Relaxed structures: Pt3Sn on amorphous HfO2

The learned potential PET-MAD made the oxide and the electrode by melting and quenching. DFT then relaxed the atoms toward forces of 0.1 eV/Å.

A periodic stack of oxide and electrode (Hf42O84Pt50Sn17), relaxed in r2SCAN:
193
Lattice="10.5 0 0 0 10.5 0 0 0 26.2895" pbc="T T T"
O 8.792 3.251 0.129
Hf 3.855 5.95 0.208
Hf 5.355 0.288 0.341
O 1.173 2.342 0.83
O 6.926 9.367 0.872
Hf 6.841 7.237 1.052
O 0.107 7.961 1.166
O 8.949 0.957 1.546
O 0.538 4.819 1.542
O 3.356 4.446 1.631
O 5.386 5.991 1.629
O 2.905 7.072 1.6
O 4.527 9.65 1.804
O 1.771 10.079 1.76
Hf 10.29 9.859 1.909
O 5.977 1.284 2.079
O 8.528 6.685 2.227
Hf 1.87 3.431 2.467
Hf 0.004 6.433 2.544
Hf 3.002 8.807 2.75
O 6.518 7.889 2.987
Hf 6.739 9.859 2.954
O 8.803 9.14 3.196
Hf 8.999 2.089 3.285
Hf 4.148 5.506 3.26
O 2.867 1.889 3.426
Hf 4.876 1.885 3.626
O 0.239 3.157 3.645
O 5.35 3.871 3.565
O 1.183 7.736 3.633
O 10.448 0.472 3.66
O 2.344 4.837 4.015
O 4.127 7.425 4.023
O 8 3.621 4.092
O 7.744 0.831 4.154
O 9.622 5.834 4.309
Hf 8.108 7.35 4.263
O 5.204 10.487 4.277
O 2.383 9.785 4.601
Hf 1.406 1.23 4.928
O 6.611 6.251 5.14
O 7.25 9.106 5.21
Hf 9.116 10.232 5.343
Hf 6.378 4.137 5.402
Hf 9.709 4.061 5.437
O 9.838 1.944 5.485
O 5.68 2.17 5.538
O 9.746 8.272 5.495
O 4.429 5.093 5.587
Hf 1.302 8.314 5.551
Hf 4.776 7.178 5.92
O 2.183 2.73 5.953
Hf 6.101 0.153 6.137
Hf 2.508 4.644 6.286
O 2.708 6.997 6.281
O 0.661 10.306 6.322
O 0.571 5.106 6.481
O 8.059 4.129 6.551
O 4.894 9.071 6.67
O 8 0.415 6.882
Pt 5.848 6.203 8.36
Sn 1.049 0.06 8.452
Pt 7.723 4.134 8.593
Pt 10.435 5.258 8.6
Pt 4.983 3.668 8.712
Pt 8.198 7.257 8.736
Sn 8.071 1.456 8.769
Sn 5.026 8.644 8.788
Pt 5.475 1.025 8.855
Pt 0.036 2.517 8.859
Pt 0.137 8.133 8.948
Pt 2.432 4.134 9.091
Pt 2.899 1.566 9.482
Pt 2.202 6.761 9.653
Pt 7.245 9.561 9.886
Pt 2.86 9.328 10.065
Pt 9.774 0.138 10.393
Pt 4.349 5.649 10.527
Pt 8.845 5.521 10.667
Pt 6.521 3.94 10.967
Sn 0.516 3.996 11.043
Pt 6.589 7.096 11.008
Pt 9.104 8.132 11.277
Sn 4.625 0.295 11.417
Pt 7.088 1.339 11.539
Pt 3.975 3.119 11.548
Sn 1.244 8.079 11.845
Pt 1.496 0.311 12.052
Pt 4.353 7.982 12.167
Pt 9.711 2.063 12.267
Pt 2.29 5.453 12.299
Sn 8.338 4.22 12.874
Pt 5.426 5.572 13.026
Sn 8.39 10.009 12.971
Pt 10.166 6.353 13.184
Pt 1.547 2.721 13.39
Pt 7.647 7.534 13.599
Pt 3.825 1.329 13.675
Pt 6.101 2.871 13.736
Pt 5.821 9.962 13.721
Pt 2.408 7.456 14.215
Sn 3.747 4.059 14.329
Pt 10.294 0.58 14.422
Sn 2.125 9.998 14.62
Sn 5.124 7.581 14.823
Pt 9.698 3.219 14.911
Pt 1.345 4.97 14.883
Pt 7.19 5.127 15.018
Pt 7.736 1.037 15.225
Pt 9.71 8.431 15.184
Pt 9.6 5.83 15.999
Pt 3.61 0.906 16.408
Sn 5.795 2.255 16.362
Pt 5.877 9.82 16.533
Pt 7.285 7.348 16.561
Sn 1.193 7.168 16.728
Pt 3.654 6.155 16.779
Pt 3.379 8.817 16.796
Pt 3.365 3.552 17.028
Pt 9.681 1.565 17.062
Sn 8.453 9.677 17.243
Pt 0.626 9.718 17.258
Pt 0.734 3.798 17.369
Sn 8.395 3.943 17.402
Pt 5.814 4.703 17.393
Sn 1.728 1.454 18.012
Sn 5.326 7.706 18.308
O 5.691 1.764 19.186
O 8.384 0.051 19.53
Hf 4.42 3.227 19.506
O 5.88 9.146 19.864
O 0.228 5.598 19.981
Hf 1.181 3.909 20.188
O 3.026 4.708 20.151
O 7.652 6.826 20.241
O 4.947 6.896 20.199
Hf 6.576 0.452 20.325
Hf 10.157 0.256 20.428
O 2.958 2.108 20.401
O 10.455 2.252 20.663
O 1.615 10.165 20.878
O 5.468 4.217 21.006
Hf 9.307 6.308 21.113
O 9.969 8.613 21.178
Hf 6.431 7.876 21.395
Hf 4.056 5.76 21.566
O 7.367 1.813 21.676
O 8.793 4.349 21.689
Hf 3.107 0.69 21.943
O 5.058 0.667 21.888
O 2.324 6.636 22.031
Hf 1.397 8.412 21.974
Hf 6.958 3.678 22.203
O 7.187 9.688 22.163
O 1.106 3.851 22.253
O 9.759 0.544 22.376
O 3.162 9.248 22.658
Hf 9.937 2.66 22.751
O 10.48 6.571 22.827
O 5.059 7.242 22.808
O 8.047 7.296 22.764
O 3.534 4.595 23.191
Hf 9.046 9.136 23.183
Hf 6.581 0.833 23.516
O 5.621 2.73 23.641
Hf 1.53 5.382 23.616
O 0.619 9.046 23.642
O 2.66 1.519 23.723
O 7.179 4.935 23.763
O 8.145 2.499 23.905
O 10.017 4.344 24.111
Hf 4.115 8.398 24.322
Hf 8.864 6.155 24.356
O 8.159 10.407 24.456
Hf 3.829 3.117 24.564
O 5.286 10.077 24.619
O 0.153 1.959 24.771
O 2.654 6.917 24.849
O 9.245 8.044 24.951
O 2.163 4.153 25.261
Hf 6.996 3.802 25.409
O 0.317 6.085 25.432
O 2.544 9.431 25.439
Hf 0.789 8.124 25.555
Hf 1.817 0.82 25.733
Hf 8.91 1.233 25.783
O 6.743 1.613 25.764
O 5.032 4.272 25.754
O 5.154 7.412 25.808
Hf 0.219 3.906 26.028
O 7.712 5.76 26.039
O 3.738 1.537 26.109
O 10.489 10.249 26.118

A periodic stack of oxide and electrode (Hf42O84Pt50Sn17), relaxed in r2SCAN:
193
Lattice="10.5 0 0 0 10.5 0 0 0 25.9754" pbc="T T T"
O 7.557 8.365 0.142
O 10.178 7.598 0.246
O 5.463 0.761 0.252
Hf 8.409 10.184 0.371
O 8.006 1.579 0.755
O 1.835 5.406 0.827
Hf 3.289 7.047 0.885
O 4.643 8.618 0.905
O 4.719 2.943 1.26
O 10.047 9.974 1.546
O 3.203 0.53 1.664
O 4.94 6.168 1.731
O 7.635 6.325 1.682
O 10.279 2.679 1.777
O 6.96 3.593 1.842
Hf 6.303 7.908 1.792
Hf 1.142 0.898 1.891
O 7.155 9.783 2.119
O 2.235 8.057 2.215
Hf 5.055 1.044 2.253
Hf 0.959 4.31 2.34
Hf 0.209 7.972 2.261
O 10.172 5.955 2.465
Hf 5.039 4.336 2.635
Hf 8.393 2.475 2.741
O 1.948 2.516 2.871
O 3.065 4.881 3.172
O 9.039 8.13 3.345
O 6.804 1.284 3.638
Hf 8.299 6.085 3.61
O 4.546 10.098 3.607
O 1.202 10.25 3.6
O 4.543 2.461 3.847
O 8.957 4.053 3.894
O 6.622 7.626 3.878
O 9.355 1.016 4.009
Hf 8.079 9.909 4.026
O 6.357 4.846 4.133
O 1.037 4.498 4.359
O 1.219 7.486 4.378
Hf 2.799 9.203 4.494
Hf 2.616 2.851 4.707
O 3.864 7.392 4.789
Hf 2.505 5.891 4.943
Hf 5.123 0.727 5.286
O 2.85 0.975 5.272
O 9.213 6.291 5.397
Hf 0.378 0.468 5.489
O 6.697 9.863 5.467
O 9.45 9.43 5.558
O 0.632 2.489 5.719
O 3.698 4.386 5.706
Hf 5.618 8.043 5.672
Hf 9.992 4.31 5.791
Hf 5.931 4.301 5.978
O 4.261 9.532 6.044
Hf 0.058 7.776 6.093
O 1.497 9.319 6.059
O 7.923 3.909 6.401
O 1.053 5.807 6.433
O 5.333 2.336 6.546
O 5.907 6.214 6.475
Pt 6.15 8.964 8.31
Pt 10.262 10.394 8.308
Pt 0.102 5.164 8.367
Sn 4.279 2.3 8.457
Sn 8.136 4.168 8.535
Pt 6.543 6.236 8.596
Pt 0.349 7.809 8.739
Pt 10.122 2.485 8.898
Pt 7.791 0.564 9.096
Sn 8.43 8.304 9.247
Pt 4.252 7.539 9.342
Pt 2.047 3.563 9.412
Pt 4.215 10.327 9.428
Pt 1.75 0.925 9.624
Pt 4.502 4.76 9.657
Pt 6.42 2.708 10.02
Pt 2.123 6.149 9.987
Pt 2.156 8.846 10.39
Pt 10.305 4.651 10.95
Pt 3.778 2.235 11.103
Sn 6.97 5.987 11.095
Sn 6.261 10.132 11.12
Sn 8.916 1.773 11.181
Pt 10.33 10.038 11.292
Pt 0.026 7.294 11.534
Pt 8.039 8.231 11.915
Pt 5.063 7.69 12.004
Pt 2.403 4.45 12.1
Sn 1.602 1.36 12.292
Pt 5.095 4.441 12.305
Pt 3.792 10.163 12.263
Pt 7.716 3.835 12.357
Sn 2.455 7.169 12.507
Pt 5.815 1.738 12.727
Pt 10.316 3.192 13.14
Pt 9.126 5.862 13.37
Sn 9.661 9.718 13.791
Pt 8.188 1.545 13.902
Sn 5.692 6.37 14.18
Pt 1.8 10.093 14.315
Pt 2.255 2.852 14.469
Pt 0.66 7.573 14.47
Pt 3.813 8.287 14.524
Pt 2.97 5.532 14.588
Pt 4.166 0.827 14.728
Pt 7.951 7.931 14.738
Pt 4.903 3.493 14.775
Sn 6.575 10.196 14.89
Sn 0.405 4.904 15.055
Pt 10.461 1.417 15.231
Pt 7.509 5.354 15.706
Pt 4.912 5.492 16.702
Pt 8.236 1.095 16.832
Sn 2.646 9.964 16.845
Sn 6.463 3.016 16.872
Pt 2.701 7.282 16.854
Pt 3.837 2.455 17.011
Pt 1.021 2.991 17.071
Pt 0.171 8.25 17.127
Pt 5.215 0.11 17.293
Pt 7.667 8.973 17.271
Pt 8.941 3.886 17.421
Pt 0.558 5.667 17.536
Pt 0.302 0.339 17.553
Sn 5.213 7.911 17.662
Sn 8.612 6.633 17.859
Sn 2.862 4.657 18.17
O 9.729 2.42 19.353
O 7.782 9.695 19.432
O 6.403 2.145 19.712
O 2.737 2.197 19.677
Hf 4.479 1.34 19.75
O 5.413 7.621 19.787
Hf 8.224 1.133 19.895
O 8.441 6.207 20.01
Hf 9.36 4.314 20.139
O 5.81 4.836 20.066
O 2.972 5.353 20.147
O 1.365 10.304 20.064
Hf 0.956 1.763 20.458
O 0.755 3.98 20.573
O 4.544 10.107 20.597
O 0.312 7.119 20.735
Hf 6.317 9.259 20.665
Hf 4.63 6.171 20.935
Hf 1.235 8.854 21.311
O 9.688 0.833 21.354
O 8.256 3.151 21.362
Hf 6.218 3.495 21.377
O 7.15 0.425 21.616
Hf 1.442 5.607 21.555
O 2.802 7.421 21.619
O 4.685 2.148 21.667
Hf 8.963 7.084 21.833
O 7.2 8.17 22.104
O 9.761 5.216 22.19
O 1.778 1.843 22.322
O 4.615 4.541 22.339
O 9.977 8.781 22.367
O 7.087 5.011 22.718
O 5.057 7.004 22.853
O 2.213 4.476 23.004
Hf 8.486 0.824 23.1
Hf 3.496 2.806 23.137
O 1.783 9.394 23.213
O 9.877 2.319 23.646
Hf 8.67 3.95 23.607
O 1.188 6.756 23.598
Hf 3.259 7.783 23.635
O 7.321 2.345 23.829
O 8.787 7.322 23.995
Hf 5.521 5.248 24.073
Hf 6.561 8.392 24.078
Hf 1.089 1.285 24.203
O 4.68 9.143 24.221
O 3.292 1.116 24.257
Hf 0.2 8.429 24.375
O 7.436 10.158 24.395
O 4.887 3.404 24.617
O 9.895 10.367 24.583
Hf 1.434 4.989 24.854
O 3.559 6.1 24.882
O 1.641 3.038 25.009
O 9.891 4.963 25.016
O 6.362 6.7 25.149
O 7.381 4.475 25.241
O 2.396 8.393 25.452
Hf 3.598 10.288 25.731
Hf 8.416 6.33 25.793
O 1.522 0.357 25.947
Hf 6.377 2.684 25.928

A periodic stack of oxide and electrode (Hf42O84Pt50Sn17), relaxed in r2SCAN:
193
Lattice="10.5 0 0 0 10.5 0 0 0 25.883" pbc="T T T"
Hf 2.838 10.149 0.01
O 1.149 0.731 0.15
O 6.394 0.965 0.163
Hf 1.151 4.623 0.4
Hf 6.31 9.55 0.758
O 8.184 2.503 1.064
O 7.293 5.479 1.097
O 9.911 6.163 1.06
O 2.022 6.326 1.22
O 10.392 3.396 1.331
Hf 10.096 1.157 1.437
O 4.902 2.91 1.428
O 7.51 7.999 1.367
O 4.553 6.258 1.558
O 3.756 0.566 1.68
O 2.413 8.97 1.763
O 2.508 3.98 1.936
Hf 0.622 7.76 1.962
O 10.07 9.605 1.98
Hf 6.487 1.824 2.077
Hf 8.737 4.432 2.066
O 7.316 10.494 2.344
O 5.24 8.703 2.368
Hf 6.245 6.867 2.519
O 1.353 1.4 2.595
Hf 3.301 2.332 2.783
Hf 3.142 5.597 3.083
Hf 3.764 9.697 3.208
O 7.478 3.054 3.39
O 9.458 1.167 3.461
O 7.309 5.467 3.54
O 1.862 7.16 3.55
O 4.97 1.071 3.713
O 9.856 4.969 3.681
O 9.918 7.718 3.674
Hf 8.691 9.559 3.678
O 4.367 3.846 3.996
O 4.795 6.437 4.144
O 7.427 8.015 4.102
Hf 0.848 0.89 4.464
O 2.146 9.744 4.478
O 2.528 2.044 4.678
O 2.053 4.749 4.71
Hf 8.521 6.434 4.871
Hf 8.377 2.233 5.038
Hf 6.148 4.483 5.028
O 7.548 0.355 5.087
Hf 1.09 8.057 5.194
O 4.816 9.311 5.172
O 10.22 9.736 5.159
O 10.371 2.416 5.477
Hf 0.232 4.463 5.497
Hf 5.555 0.737 5.664
O 6.444 2.601 5.735
O 8.467 4.303 5.651
Hf 3.224 3.453 6.014
O 6.749 6.265 5.979
O 10.335 6.461 5.983
Hf 4.767 7.469 5.966
O 2.804 7.494 6.087
O 4.734 4.734 6.522
O 4.099 1.73 6.696
O 1.531 3.784 7.059
Sn 7.022 9.789 7.964
Sn 6.03 5.141 8.404
Pt 8.334 3.826 8.648
Pt 5.386 7.696 8.629
Sn 0.44 3.015 8.743
Sn 3.235 9.231 8.661
Pt 9.046 1.164 8.776
Pt 3.791 1.341 8.818
Sn 9.548 6.29 8.757
Pt 9.249 8.901 8.941
Pt 6.443 1.637 9.031
Pt 1.17 0.472 9.311
Pt 1.16 8.005 9.613
Pt 3.832 5.769 9.739
Pt 1.118 5.314 10.06
Pt 5.452 9.913 10.371
Sn 4.323 3.245 10.536
Sn 7.234 7.847 10.665
Pt 1.65 2.74 11.025
Pt 8.004 0.226 11.113
Pt 7.009 3.244 11.075
Pt 9.003 5.096 11.082
Pt 3.483 8.051 11.134
Pt 3.158 0.449 11.278
Sn 10.384 9.643 11.404
Pt 9.597 2.292 12.078
Pt 2.92 5.167 12.131
Pt 1.012 7.239 12.189
Pt 5.9 0.818 12.69
Pt 8.829 7.376 12.682
Pt 5.544 8.535 12.817
Sn 0.385 4.467 12.901
Pt 1.089 0.793 13.042
Pt 7.186 5.257 12.988
Pt 4.935 3.432 13.064
Pt 2.798 9.086 13.581
Sn 7.587 2.689 13.733
Sn 4.848 6.187 13.678
Sn 7.838 9.678 13.764
Sn 3.586 1.16 13.96
Pt 0.112 8.882 14.158
Pt 2.327 6.547 14.44
Pt 2.48 3.686 14.508
Pt 9.461 1.091 14.691
Pt 10.066 6.324 14.887
Pt 7.207 7.191 15.026
Pt 4.974 9.433 15.343
Pt 5.741 1.636 15.401
Pt 10.338 3.692 15.448
Pt 7.775 4.483 15.641
Pt 1.556 1.324 15.705
Pt 5.152 4.32 15.707
Pt 4.524 6.949 16.223
Pt 7.468 9.925 16.456
Pt 1.331 7.666 16.605
Pt 10.281 9.92 16.62
Sn 2.523 5.17 16.81
Sn 2.785 9.798 16.925
Pt 3.603 2.591 16.977
Sn 9.048 7.603 17.056
Sn 9.09 1.701 17.347
Pt 6.907 6.191 17.538
Pt 6.654 2.705 17.596
Pt 1.008 3.122 17.75
Pt 4.935 0.519 17.877
Pt 9.062 4.424 17.887
Pt 5.851 8.596 18.052
O 4.296 7.783 19.332
O 1.394 6.561 19.445
O 4.05 4.328 19.557
O 6.642 6.189 19.677
Hf 4.502 2.406 19.792
O 6.597 2.852 19.794
O 0.813 10.16 19.799
O 1.418 2.786 19.854
O 9.592 4.759 19.888
O 9.248 8.076 20.044
Hf 1.095 4.763 20.213
Hf 0.734 8.236 20.239
Hf 7.661 4.565 20.412
O 9.15 1.549 20.519
Hf 4.445 6.038 20.537
Hf 7.355 8.077 20.526
Hf 4.463 9.483 20.495
O 6.605 10.053 20.588
O 3.288 0.849 20.736
Hf 0.539 1.224 20.872
O 2.649 8.67 21.198
Hf 7.299 1.412 21.324
O 5.439 7.739 21.535
O 5.313 1.855 21.648
O 2.769 5.394 21.603
O 5.71 5.046 21.733
O 8.212 5.963 21.946
O 0.407 4.635 22.123
O 7.704 3.35 22.161
O 0.514 7.689 22.258
O 7.636 8.596 22.494
O 1.662 2.208 22.559
O 10.306 0.182 22.732
O 4.63 9.891 22.699
Hf 3.681 1.257 22.776
Hf 9.922 6.118 23.137
Hf 2.226 8.436 23.144
O 7.582 0.772 23.266
O 3.923 3.254 23.298
Hf 2.176 4.308 23.255
Hf 6.88 4.869 23.304
Hf 5.688 8.342 23.49
O 3.805 7.308 23.663
Hf 8.845 9.61 23.735
O 2.237 10.355 23.743
Hf 0.592 1.483 24.214
O 9.614 2.739 24.328
O 8.615 5.265 24.447
O 0.994 5.598 24.418
O 6.324 6.551 24.435
O 9.509 7.786 24.457
O 6.307 3.428 24.696
O 3.91 1.257 24.938
Hf 7.855 2.024 24.859
O 7.192 8.946 24.924
O 1.78 3.114 25.029
O 3.431 5.005 25.163
Hf 4.383 3.164 25.319
O 2.001 8.277 25.253
O 9.228 0.421 25.381
Hf 8.069 6.859 25.628
O 4.631 8.85 25.59
Hf 3.526 6.95 25.755

A periodic stack of oxide and electrode (Hf42O84Pt50Sn17), relaxed in r2SCAN:
193
Lattice="10.5 0 0 0 10.5 0 0 0 26.0065" pbc="T T T"
O 10.248 0.341 0.062
O 5.498 0.648 0.311
Hf 3.592 7.316 0.332
Hf 3.739 2.12 0.515
Hf 7.727 7.292 0.639
O 1.823 1.368 0.944
O 8.014 0.157 0.993
O 4.506 5.603 0.951
O 9.261 2.866 1.226
O 9.457 6.087 1.151
O 3.457 9.272 1.188
O 1.786 6.536 1.303
O 5.702 7.792 1.43
Hf 7.272 2.006 1.468
O 5.502 3.057 1.504
O 7.095 5.434 1.68
O 1.052 9.465 1.849
Hf 5.512 9.814 1.797
O 2.995 3.678 2.122
Hf 9.621 9.866 2.095
O 4.001 1.064 2.377
Hf 8.977 4.598 2.41
O 8.112 8.398 2.379
Hf 5.425 5.832 2.811
Hf 2.03 5.36 2.88
O 6.555 0.579 3.01
O 0.34 4.098 3.023
Hf 2.576 10.146 3.004
O 7.729 3.116 3.241
O 3.64 6.577 3.343
O 9.849 0.909 3.43
O 4.583 9.489 3.615
Hf 3.853 2.7 3.663
O 5.291 4.246 4.039
O 2.192 1.362 4.082
O 9.896 8.877 4.05
O 8.636 5.63 4.17
O 6.043 7.138 4.282
Hf 8.025 7.667 4.28
Hf 0.677 2.641 4.489
O 1.277 6.305 4.497
O 2.305 8.867 4.618
O 2.503 3.854 4.767
Hf 5.95 0.076 4.982
Hf 6.789 3.145 5.016
Hf 4.149 7.93 5.007
O 5.087 1.925 5.136
O 7.574 9.402 5.178
Hf 9.275 0.2 5.271
Hf 0.59 7.963 5.468
O 7.561 1.357 5.553
O 0.217 4.195 5.847
O 10.298 1.721 5.917
O 9.067 7.37 5.967
O 4.935 9.315 6.157
Hf 9.239 5.415 6.334
O 7.565 4.323 6.357
Hf 1.985 5.17 6.371
O 3.476 6.606 6.363
O 0.161 9.691 6.471
O 0.631 6.515 6.967
Sn 1.021 10.314 8.262
Pt 8.392 4.038 8.631
Sn 3.978 6.759 8.572
Pt 4.816 2.954 8.683
Pt 7.231 1.489 8.927
Pt 2.608 4.548 8.92
Sn 4.699 0.322 9.035
Pt 9.928 1.663 9.198
Pt 2.243 1.948 9.234
Pt 6.04 5.415 9.43
Sn 8.406 9.562 9.364
Pt 8.313 6.724 9.531
Pt 0.156 8.121 9.455
Pt 5.968 8.387 9.535
Sn 0.156 5.216 9.605
Pt 2.849 8.866 9.552
Sn 6.362 3.163 10.9
Pt 9.149 3.514 11.154
Pt 3.712 3.149 11.266
Pt 3.143 0.427 11.377
Pt 6.009 0.471 11.408
Pt 4.08 5.749 11.375
Sn 0.728 1.749 11.57
Pt 8.757 0.431 11.673
Pt 0.633 9.39 11.732
Pt 7.702 8.348 11.805
Pt 4.517 8.552 11.792
Pt 9.966 6.682 11.863
Pt 7.386 5.569 11.954
Pt 1.161 4.404 12.059
Sn 2.119 7.259 12.264
Pt 7.598 2.438 13.127
Pt 2.541 2.482 13.536
Pt 5.351 4.067 13.476
Sn 5.558 6.794 13.514
Sn 4.578 0.76 13.661
Sn 9.404 4.356 13.742
Pt 2.644 9.489 13.719
Pt 7.112 10.289 13.814
Pt 2.96 5.281 13.934
Sn 9.408 8.768 13.874
Pt 0.36 0.514 13.979
Pt 0.377 6.44 14.512
Pt 8 6.498 14.624
Pt 5.027 8.888 15.044
Pt 6.149 1.998 15.283
Pt 9.089 2.326 15.424
Pt 2.674 7.515 15.486
Pt 3.92 3.458 15.763
Sn 1.309 2.264 15.889
Pt 6.461 4.724 15.978
Pt 7.68 8.989 16.087
Pt 1.769 4.993 16.445
Pt 2.281 10.052 16.389
Pt 9.998 10.443 16.529
Sn 4.388 6.124 16.915
Sn 0.474 8.079 16.934
Pt 4.811 0.307 16.951
Pt 7.579 0.79 17.214
Sn 7.662 6.75 17.396
Pt 10.025 5.744 17.588
Pt 5.605 8.356 17.726
Sn 8.391 3.621 17.758
Pt 5.801 2.767 17.855
Pt 2.707 1.514 18.029
Pt 0.641 3.357 18.298
Pt 3.522 4.047 18.334
O 0.898 8.666 18.978
Hf 0.71 0.174 19.344
O 10.044 1.813 19.33
O 6.138 2.018 19.815
O 4.646 8.166 19.79
O 8.222 3.625 19.857
Hf 8.072 1.373 19.957
O 2.252 6.013 20.085
Hf 0.498 7.069 20.177
O 6.283 5.69 20.274
Hf 4.405 6.232 20.333
O 8.938 7.366 20.399
O 3.849 4.093 20.468
O 6.906 10.021 20.52
O 9.479 10.261 20.603
O 3.844 0.716 20.678
Hf 1.752 4.099 20.846
Hf 8.146 5.407 20.964
O 10.373 5.27 21.109
Hf 4.962 9.63 21.114
O 1.36 0.554 21.232
Hf 4.876 2.471 21.259
Hf 8.146 8.822 21.597
O 1.113 7.968 21.76
O 8.342 1.691 21.934
O 0.504 2.964 22.064
O 4.234 6.749 22.25
Hf 10.237 1.009 22.38
O 7.542 6.93 22.389
O 3.117 2.754 22.486
O 6.06 3.319 22.543
O 2 5.13 22.633
O 3.367 9.222 22.568
Hf 2.828 0.664 22.714
O 6.152 8.969 22.729
O 4.997 0.814 22.764
O 8.46 4.436 22.8
O 9.196 9.711 23.124
Hf 10.389 4.607 23.241
Hf 2.334 7.381 23.166
Hf 7.579 2.65 23.58
Hf 5.988 7.029 23.659
O 0.19 6.578 23.759
O 1.126 0.445 23.87
Hf 3.294 4.223 24.026
O 9.668 2.251 24.168
O 5.032 5.321 24.199
O 7.195 0.73 24.285
Hf 5.415 10.181 24.392
O 4.561 8.147 24.769
O 3.443 0.459 24.887
O 2.63 6.029 24.9
Hf 8.635 9.992 25.032
O 4.683 3.096 25.059
O 7.126 6.107 25.146
O 1.797 8.26 25.126
O 7.021 8.758 25.232
O 2.185 3.131 25.289
O 0.059 4.538 25.304
O 7.331 3.111 25.593
Hf 0.408 6.585 25.734
Hf 1.718 10.165 25.786
Hf 0.246 2.514 25.884
Hf 5.931 4.529 25.883
O 9.489 8.288 25.994
